Relaxed point defects in Sc9V6C14 (C2/m)

Each is one defect in a periodic cell, named by the atoms that it adds and removes. Nearby atoms may have rearranged, and its site needn't be the most stable one. Unless it was free, the lattice is the bulk crystal's, which may come from another functional.

One interstitial H atom (C28HSc18V12), relaxed in r2SCAN with the lattice free:
59
Lattice="5.6748 0 0.0001 0 9.8275 0 6.6212 -24.5689 11.8825" pbc="T T T"
Sc 4.69 -1.695 1.312
Sc 1.962 0.01 1.313
Sc 4.69 1.714 1.312
Sc 1.844 3.208 1.33
Sc 4.822 4.923 1.33
Sc 1.844 6.638 1.33
C 6.624 -4.904 2.852
C 3.782 -3.265 2.853
C 6.617 -1.626 2.855
C 3.779 0.01 2.864
C 6.617 1.645 2.855
C 3.782 3.284 2.853
V 2.839 -4.904 3.632
V 5.672 0.01 3.631
V 5.673 -6.542 3.674
V 5.673 -3.267 3.674
V 2.835 -1.629 3.674
V 2.835 1.648 3.674
C 6.617 -8.182 4.443
C 3.78 -6.539 4.444
C 6.623 -4.904 4.442
C 3.78 -3.27 4.444
C 6.617 -1.626 4.443
C 3.784 0.01 4.45
Sc 4.727 -11.454 5.932
Sc 7.564 -9.818 5.931
Sc 4.727 -8.182 5.932
Sc 7.566 -6.541 5.933
Sc 4.729 -4.904 5.934
Sc 7.566 -3.268 5.933
C 8.509 -14.732 7.415
C 5.676 -13.096 7.422
C 8.513 -11.453 7.42
C 5.671 -9.818 7.423
C 8.513 -8.183 7.42
C 5.676 -6.54 7.422
V 9.458 -16.371 8.191
V 6.621 -14.732 8.234
V 9.458 -13.093 8.191
V 6.62 -11.456 8.191
V 9.454 -9.818 8.233
V 6.62 -8.18 8.191
C 8.511 -18.006 9.012
C 5.676 -16.367 9.01
C 8.514 -14.732 9.001
C 5.676 -13.096 9.01
C 8.511 -11.457 9.012
C 5.669 -9.818 9.013
Sc 10.449 -21.361 10.535
Sc 7.471 -19.646 10.535
Sc 10.449 -17.931 10.535
Sc 7.603 -16.436 10.553
Sc 10.331 -14.732 10.552
Sc 7.603 -13.027 10.553
C 9.457 -22.912 11.874
C 6.62 -21.272 11.874
H 9.457 -19.646 11.874
C 6.62 -18.019 11.874
C 9.457 -16.379 11.874
